Relaxed structures from a DFT study of Sn on Si's site at the Lomer edge dislocation in Si (Fd-3m)

They can include metastable forms and reference structures, such as a clean host or a free molecule. Learned potentials proposed many of the starting structures, and made any amorphous part.

The defect in the dipole's cell (Si559Sn), relaxed in r2SCAN:
560
Lattice="19.118 -19.3038 -1.9265 19.1181 19.3038 1.9234 0 0 15.3992" pbc="T T T"
Si 19.199 -17.25 -0.001
Si 21.216 -15.868 -0.002
Si 17.39 -15.843 -0.002
Si 15.893 -11.681 -0.002
Si 19.625 -11.744 -0.002
Si 23.468 -11.736 -0.002
Si 12.128 -11.552 -0.002
Si 21.548 -10.351 -0.002
Si 25.448 -10.372 -0.002
Si 10.195 -10.289 -0.001
Si 14.051 -10.291 -0.002
Si 17.782 -10.321 -0.002
Si 8.274 -6.471 -0.001
Si 12.114 -6.471 -0.002
Si 15.824 -6.309 -0.002
Si 19.526 -6.197 -0.001
Si 23.381 -6.191 0.013
Si 31.296 -6.059 0.012
Si 27.354 -6.036 -0.007
Si 10.194 -5.237 -0.001
Si 6.492 -5.022 -0.001
Si 13.897 -5.022 -0.001
Si 17.575 -4.815 -0.002
Si 21.389 -4.81 0
Si 25.265 -4.768 0.012
Si 33.349 -4.745 0.001
Si 29.349 -4.6 0.013
Si 9.003 -1.244 -0.001
Si 11.384 -1.245 -0.001
Si 5.412 -0.765 0
Si 14.973 -0.764 -0.001
Si 1.543 -0.709 0
Si 18.842 -0.709 -0.001
Si 22.712 -0.667 0.002
Si 35.907 -0.666 -0.002
Si 31.968 -0.542 0.001
Si 26.624 -0.451 0.127
Si 18.849 -18.593 1.923
Si 17.578 -14.487 1.923
Si 21.394 -14.498 1.923
Si 19.53 -13.11 1.923
Si 23.395 -13.138 1.923
Si 15.827 -12.993 1.924
Si 10.195 -9.008 1.923
Si 14.052 -9.006 1.922
Si 17.781 -8.986 1.924
Si 21.543 -8.967 1.928
Si 25.449 -8.937 1.923
Si 29.314 -8.929 1.923
Si 8.263 -7.745 1.924
Si 12.127 -7.745 1.923
Si 15.895 -7.621 1.923
Si 19.625 -7.565 1.924
Si 23.459 -7.586 1.933
Si 27.377 -7.482 1.921
Si 10.194 -3.992 1.924
Si 6.584 -3.721 1.924
Si 13.804 -3.722 1.924
Si 17.386 -3.459 1.923
Si 21.211 -3.438 1.923
Si 25.156 -3.34 1.921
Si 33.468 -3.343 1.923
Si 29.318 -3.107 1.921
Si 8.505 -2.477 1.924
Si 11.882 -2.478 1.924
Si 4.987 -2.098 1.925
Si 15.399 -2.098 1.923
Si 19.195 -2.053 1.924
Si 23.05 -2.02 1.925
Si 35.572 -2.02 1.923
Si 31.572 -1.894 1.924
Si 7.939 1.895 1.924
Si 12.447 1.895 1.924
Si 3.939 2.021 1.925
Si 16.448 2.022 1.924
Si 20.305 2.057 1.924
Si 24.086 2.122 1.939
Si 34.522 2.101 1.923
Si 27.63 2.518 1.939
Si 31.001 2.481 1.924
Si 10.193 3.11 1.924
Si 6.044 3.342 1.924
Si 14.342 3.342 1.924
Si 18.288 3.438 1.924
Si 22.105 3.476 1.93
Si 25.694 3.736 1.927
Si 32.924 3.723 1.923
Si 29.327 4.015 1.933
Si 8.258 7.482 1.924
Si 12.132 7.481 1.924
Si 16.039 7.568 1.924
Si 19.878 7.566 1.924
Si 23.612 7.628 1.923
Si 27.381 7.751 1.923
Si 10.195 8.924 1.925
Si 14.06 8.93 1.925
Si 17.955 8.957 1.924
Si 21.723 8.988 1.923
Si 25.457 9.013 1.923
Si 23.683 12.995 1.923
Si 16.12 13.132 1.926
Si 19.98 13.109 1.924
Si 18.118 14.497 1.924
Si 21.931 14.488 1.923
Si 27.048 -1.885 1.959
Si 19.198 -17.25 3.848
Si 21.215 -15.868 3.847
Si 17.388 -15.844 3.847
Si 15.894 -11.68 3.849
Si 19.625 -11.746 3.85
Si 23.468 -11.736 3.848
Si 12.134 -11.542 3.848
Si 25.449 -10.371 3.848
Si 10.196 -10.286 3.849
Si 14.057 -10.284 3.849
Si 17.783 -10.321 3.849
Si 8.274 -6.471 3.849
Si 12.115 -6.471 3.849
Si 15.826 -6.309 3.849
Si 19.528 -6.196 3.848
Si 23.394 -6.17 3.848
Si 27.35 -6.034 3.846
Si 31.277 -6.037 3.847
Si 10.194 -5.237 3.849
Si 6.491 -5.022 3.849
Si 13.898 -5.022 3.849
Si 17.577 -4.815 3.848
Si 21.392 -4.808 3.848
Si 25.285 -4.739 3.846
Si 33.339 -4.741 3.848
Si 29.314 -4.571 3.846
Si 9.003 -1.244 3.849
Si 11.384 -1.245 3.849
Si 5.411 -0.765 3.849
Si 14.975 -0.765 3.848
Si 1.54 -0.71 3.85
Si 18.847 -0.709 3.849
Si 22.719 -0.665 3.849
Si 35.903 -0.666 3.847
Si 31.961 -0.541 3.848
Si 7.546 0.544 3.849
Si 12.841 0.545 3.849
Si 3.604 0.667 3.849
Si 16.782 0.668 3.848
Si 20.655 0.713 3.848
Si 34.096 0.767 3.847
Si 30.501 1.248 3.848
Si 28.118 1.253 3.847
Si 10.193 4.571 3.849
Si 6.17 4.74 3.849
Si 14.217 4.739 3.849
Si 18.11 4.808 3.849
Si 33.017 5.026 3.847
Si 8.232 6.034 3.849
Si 12.156 6.034 3.849
Si 16.109 6.166 3.849
Si 27.392 6.479 3.849
Si 17.958 10.347 3.85
Si 21.724 10.323 3.848
Si 25.457 10.297 3.847
Si 19.88 11.743 3.849
Si 23.614 11.683 3.848
Si 22.119 15.844 3.848
Si 18.294 15.868 3.849
Si 20.311 17.251 3.848
Si 21.546 -10.354 3.851
Si 26.66 -0.538 3.869
Si 24.523 0.773 3.852
Si 21.921 4.828 3.853
Si 25.605 5.035 3.851
Si 29.321 5.256 3.856
Si 19.97 6.202 3.851
Si 23.677 6.319 3.85
Si 31.241 6.485 3.851
Si 14.066 10.359 3.854
Si 16.041 11.731 3.851
Si 12.142 11.805 3.858
Si 18.849 -18.593 5.773
Si 17.577 -14.489 5.773
Si 21.394 -14.498 5.772
Si 19.528 -13.114 5.772
Si 23.396 -13.138 5.772
Si 15.826 -12.993 5.773
Si 10.195 -9.008 5.774
Si 14.052 -9.005 5.775
Si 17.782 -8.985 5.774
Si 21.549 -8.959 5.772
Si 25.449 -8.935 5.772
Si 29.312 -8.927 5.772
Si 8.263 -7.745 5.774
Si 12.127 -7.745 5.774
Si 15.895 -7.62 5.774
Si 19.626 -7.564 5.773
Si 23.467 -7.571 5.772
Si 27.375 -7.482 5.772
Si 10.194 -3.992 5.774
Si 6.583 -3.721 5.774
Si 13.805 -3.721 5.773
Si 17.388 -3.459 5.773
Si 21.214 -3.437 5.773
Si 25.162 -3.34 5.772
Si 33.463 -3.342 5.772
Si 29.315 -3.109 5.772
Si 8.505 -2.477 5.774
Si 11.883 -2.478 5.774
Si 4.987 -2.098 5.774
Si 15.401 -2.098 5.773
Si 19.197 -2.053 5.773
Si 23.054 -2.02 5.773
Si 35.569 -2.02 5.772
Si 27.058 -1.891 5.773
Si 31.568 -1.893 5.772
Si 7.939 1.894 5.774
Si 12.448 1.894 5.774
Si 3.938 2.02 5.774
Si 16.449 2.021 5.773
Si 20.306 2.056 5.773
Si 24.1 2.108 5.773
Si 34.52 2.1 5.771
Si 27.624 2.488 5.771
Si 31.001 2.481 5.772
Si 10.193 3.109 5.774
Si 6.044 3.341 5.774
Si 14.342 3.341 5.774
Si 18.289 3.437 5.773
Si 22.112 3.468 5.773
Si 25.699 3.729 5.773
Si 32.923 3.724 5.772
Si 29.316 4 5.772
Si 8.257 7.481 5.775
Si 12.131 7.481 5.774
Si 16.039 7.566 5.776
Si 19.876 7.569 5.774
Si 23.61 7.632 5.773
Si 27.381 7.755 5.773
Si 10.194 8.925 5.775
Si 14.061 8.928 5.777
Si 17.953 8.958 5.775
Si 21.721 8.99 5.773
Si 25.456 9.015 5.773
Si 23.681 12.995 5.773
Si 16.112 13.136 5.774
Si 19.977 13.11 5.774
Si 18.113 14.498 5.774
Si 21.929 14.488 5.773
Si 19.199 -17.25 7.698
Si 21.216 -15.868 7.697
Si 17.389 -15.844 7.698
Si 15.892 -11.682 7.699
Si 19.624 -11.746 7.696
Si 23.468 -11.736 7.697
Si 12.127 -11.553 7.699
Si 21.546 -10.354 7.693
Si 25.449 -10.371 7.696
Si 10.195 -10.289 7.699
Si 14.051 -10.291 7.699
Si 17.781 -10.322 7.698
Si 8.274 -6.471 7.699
Si 12.115 -6.47 7.699
Si 15.826 -6.308 7.699
Si 19.529 -6.196 7.697
Si 23.394 -6.17 7.697
Si 27.35 -6.034 7.698
Si 31.277 -6.038 7.697
Si 10.194 -5.237 7.699
Si 6.491 -5.022 7.699
Si 13.898 -5.022 7.699
Si 17.578 -4.815 7.698
Si 21.393 -4.808 7.697
Si 25.285 -4.74 7.698
Si 33.339 -4.741 7.697
Si 29.314 -4.571 7.698
Si 9.003 -1.244 7.698
Si 11.384 -1.245 7.699
Si 5.411 -0.765 7.699
Si 14.975 -0.765 7.698
Si 1.54 -0.71 7.699
Si 18.847 -0.709 7.698
Si 22.718 -0.665 7.697
Si 35.903 -0.666 7.696
Si 26.66 -0.537 7.677
Si 31.961 -0.541 7.696
Si 7.545 0.545 7.699
Si 12.841 0.545 7.698
Si 3.604 0.667 7.699
Si 16.782 0.668 7.698
Si 20.655 0.713 7.697
Si 24.522 0.773 7.694
Si 34.096 0.767 7.696
Si 30.501 1.248 7.697
Si 28.118 1.254 7.695
Si 10.193 4.57 7.699
Si 6.17 4.739 7.699
Si 14.217 4.739 7.699
Si 18.112 4.807 7.698
Si 21.921 4.828 7.694
Si 25.605 5.035 7.694
Si 33.016 5.026 7.696
Si 29.321 5.256 7.689
Si 8.232 6.033 7.699
Si 12.155 6.033 7.699
Si 16.111 6.163 7.699
Si 19.971 6.201 7.696
Si 23.677 6.319 7.695
Si 27.393 6.479 7.696
Si 31.241 6.485 7.692
Si 17.955 10.348 7.699
Si 21.723 10.324 7.698
Si 25.457 10.298 7.698
Si 14.059 10.367 7.699
Si 16.038 11.734 7.699
Si 19.878 11.743 7.699
Si 23.613 11.684 7.698
Si 12.132 11.819 7.699
Si 22.118 15.844 7.698
Si 18.292 15.868 7.698
Si 20.309 17.251 7.698
Si 18.851 -18.593 9.623
Si 17.577 -14.488 9.623
Si 21.394 -14.498 9.622
Si 19.529 -13.111 9.622
Si 23.395 -13.138 9.622
Si 15.824 -12.994 9.623
Si 10.194 -9.01 9.623
Si 14.05 -9.008 9.623
Si 17.78 -8.986 9.622
Si 21.543 -8.967 9.616
Si 25.449 -8.937 9.621
Si 29.314 -8.93 9.621
Si 8.262 -7.746 9.624
Si 12.126 -7.745 9.623
Si 15.893 -7.622 9.623
Si 19.624 -7.565 9.621
Si 23.459 -7.586 9.612
Si 27.377 -7.483 9.623
Si 10.194 -3.991 9.624
Si 6.584 -3.721 9.624
Si 13.804 -3.721 9.623
Si 17.386 -3.459 9.622
Si 21.211 -3.437 9.622
Si 25.156 -3.34 9.622
Si 33.468 -3.343 9.621
Si 29.318 -3.107 9.623
Si 8.505 -2.477 9.623
Si 11.882 -2.478 9.624
Si 4.987 -2.098 9.624
Si 15.399 -2.097 9.623
Si 19.195 -2.052 9.623
Si 23.05 -2.02 9.62
Si 35.572 -2.02 9.621
Si 27.048 -1.885 9.586
Si 31.573 -1.894 9.62
Si 7.939 1.895 9.623
Si 12.447 1.894 9.623
Si 3.938 2.021 9.624
Si 16.448 2.022 9.623
Si 20.305 2.056 9.622
Si 24.086 2.121 9.607
Si 34.521 2.1 9.62
Si 27.63 2.519 9.603
Si 31 2.481 9.621
Si 10.193 3.109 9.623
Si 6.044 3.342 9.623
Si 14.342 3.341 9.623
Si 18.288 3.437 9.623
Si 22.105 3.476 9.616
Si 25.694 3.736 9.618
Si 32.923 3.723 9.621
Si 29.327 4.015 9.612
Si 8.257 7.481 9.623
Si 12.131 7.481 9.623
Si 16.04 7.566 9.622
Si 19.878 7.565 9.623
Si 23.612 7.628 9.622
Si 27.381 7.751 9.622
Si 10.194 8.925 9.623
Si 14.061 8.928 9.62
Si 17.955 8.956 9.623
Si 21.723 8.987 9.622
Si 25.457 9.013 9.622
Si 23.681 12.995 9.623
Si 16.113 13.136 9.623
Si 19.977 13.11 9.623
Si 18.113 14.498 9.623
Si 21.929 14.488 9.623
Si 26.625 -0.453 11.42
Si 19.198 -17.25 11.548
Si 21.215 -15.868 11.547
Si 17.388 -15.844 11.547
Si 15.892 -11.681 11.548
Si 19.625 -11.744 11.547
Si 23.468 -11.736 11.547
Si 12.128 -11.552 11.548
Si 21.548 -10.351 11.546
Si 25.448 -10.372 11.547
Si 10.195 -10.29 11.548
Si 14.051 -10.291 11.548
Si 17.782 -10.321 11.548
Si 8.274 -6.471 11.548
Si 12.114 -6.471 11.548
Si 15.824 -6.31 11.548
Si 19.526 -6.197 11.546
Si 23.381 -6.19 11.532
Si 31.296 -6.059 11.533
Si 10.194 -5.237 11.548
Si 6.492 -5.022 11.548
Si 13.896 -5.023 11.548
Si 17.574 -4.816 11.547
Si 21.389 -4.81 11.545
Si 25.266 -4.768 11.531
Si 33.35 -4.745 11.544
Si 29.349 -4.6 11.531
Si 9.002 -1.244 11.548
Si 11.384 -1.245 11.548
Si 5.412 -0.765 11.549
Si 14.973 -0.764 11.547
Si 1.543 -0.709 11.549
Si 18.842 -0.709 11.547
Si 22.713 -0.667 11.544
Si 35.907 -0.666 11.545
Si 31.967 -0.542 11.543
Si 7.546 0.545 11.549
Si 12.839 0.545 11.548
Si 3.605 0.668 11.549
Si 16.78 0.669 11.547
Si 20.651 0.712 11.547
Si 24.498 0.796 11.525
Si 34.099 0.768 11.545
Si 30.5 1.245 11.545
Si 28.118 1.287 11.52
Si 10.193 4.571 11.548
Si 6.169 4.74 11.548
Si 14.218 4.739 11.548
Si 18.111 4.807 11.548
Si 21.925 4.823 11.547
Si 25.606 5.031 11.547
Si 33.014 5.023 11.547
Si 29.313 5.244 11.548
Si 8.232 6.034 11.548
Si 12.156 6.033 11.548
Si 16.11 6.166 11.548
Si 19.973 6.199 11.548
Si 23.677 6.316 11.547
Si 27.391 6.476 11.547
Si 31.234 6.476 11.547
Si 17.958 10.346 11.547
Si 21.724 10.322 11.547
Si 25.457 10.296 11.547
Si 14.066 10.359 11.543
Si 16.041 11.731 11.546
Si 19.88 11.742 11.547
Si 23.614 11.683 11.547
Si 12.142 11.805 11.54
Si 22.119 15.844 11.548
Si 18.294 15.868 11.548
Si 20.311 17.251 11.548
Si 27.354 -6.036 11.551
Si 18.851 -18.593 13.473
Si 17.577 -14.488 13.472
Si 21.394 -14.498 13.472
Si 19.529 -13.11 13.472
Si 23.395 -13.137 13.472
Si 15.824 -12.994 13.473
Si 10.195 -9.01 13.473
Si 14.05 -9.008 13.472
Si 17.781 -8.985 13.472
Si 21.548 -8.961 13.472
Si 25.448 -8.937 13.472
Si 29.315 -8.93 13.472
Si 8.263 -7.745 13.473
Si 12.126 -7.745 13.473
Si 15.894 -7.622 13.473
Si 19.626 -7.564 13.472
Si 23.465 -7.575 13.472
Si 27.377 -7.488 13.472
Si 10.192 -3.992 13.473
Si 6.585 -3.722 13.473
Si 13.8 -3.722 13.473
Si 17.376 -3.46 13.472
Si 21.187 -3.44 13.472
Si 25.041 -3.432 13.471
Si 33.51 -3.353 13.472
Si 29.491 -3.194 13.472
Si 8.505 -2.477 13.473
Si 11.88 -2.478 13.473
Si 4.99 -2.098 13.474
Si 15.393 -2.097 13.473
Si 19.18 -2.053 13.472
Si 23.02 -2.026 13.472
Si 35.594 -2.022 13.471
Sn 27.122 -1.912 13.474
Si 31.637 -1.903 13.472
Si 7.939 1.895 13.473
Si 12.447 1.895 13.473
Si 3.938 2.021 13.474
Si 16.448 2.022 13.473
Si 20.306 2.056 13.473
Si 24.099 2.11 13.472
Si 34.519 2.1 13.471
Si 27.617 2.483 13.47
Si 30.995 2.477 13.472
Si 10.193 3.11 13.473
Si 6.044 3.342 13.473
Si 14.342 3.342 13.473
Si 18.289 3.437 13.473
Si 22.112 3.467 13.473
Si 25.698 3.731 13.472
Si 32.919 3.72 13.472
Si 29.309 3.995 13.472
Si 8.258 7.482 13.473
Si 12.132 7.481 13.473
Si 16.039 7.567 13.473
Si 19.878 7.565 13.473
Si 23.612 7.628 13.472
Si 27.381 7.75 13.472
Si 10.195 8.924 13.473
Si 14.06 8.93 13.473
Si 17.955 8.957 13.473
Si 21.723 8.987 13.472
Si 25.457 9.012 13.472
Si 23.683 12.994 13.472
Si 16.12 13.132 13.471
Si 19.98 13.108 13.472
Si 18.119 14.497 13.473
Si 21.931 14.488 13.473
Si 7.546 0.545 15.399
Si 12.839 0.545 15.398
Si 3.606 0.668 15.399
Si 16.78 0.669 15.398
Si 20.651 0.712 15.398
Si 24.496 0.796 15.42
Si 34.099 0.768 15.398
Si 30.5 1.245 15.4
Si 28.119 1.288 15.421
Si 10.194 4.571 15.398
Si 6.169 4.74 15.398
Si 14.218 4.739 15.398
Si 18.111 4.808 15.398
Si 21.924 4.823 15.398
Si 25.606 5.031 15.398
Si 33.014 5.023 15.396
Si 29.313 5.244 15.396
Si 8.232 6.034 15.398
Si 12.156 6.034 15.398
Si 16.11 6.166 15.398
Si 19.973 6.199 15.398
Si 23.677 6.316 15.397
Si 27.391 6.476 15.398
Si 31.235 6.477 15.395
Si 17.958 10.347 15.398
Si 21.724 10.322 15.397
Si 25.457 10.296 15.397
Si 14.062 10.364 15.398
Si 16.041 11.732 15.398
Si 19.88 11.742 15.398
Si 23.614 11.683 15.397
Si 12.138 11.813 15.399
Si 22.125 15.844 15.398
Si 18.309 15.866 15.398
Si 20.319 17.251 15.398
